Relaxed structures: PtAl4Si

In PtAl4Si, every Pt atom was replaced by Cu, Pd or Ag. Each began in the structure of PtAl4Si, and the atoms and the lattice relaxed within its symmetry.

AgAl4Si (R-3m), relaxed in PBEsol:
{"group": "R-3m", "cell": {"a": 4.352, "c": 19.867}, "sites": [["Ag", "3a", 0, 0, 0], ["Al", "6c", 0, 0, 0.1284], ["Al", "6c", 0, 0, 0.3708], ["Si", "3b", 0, 0, 0.5]]}
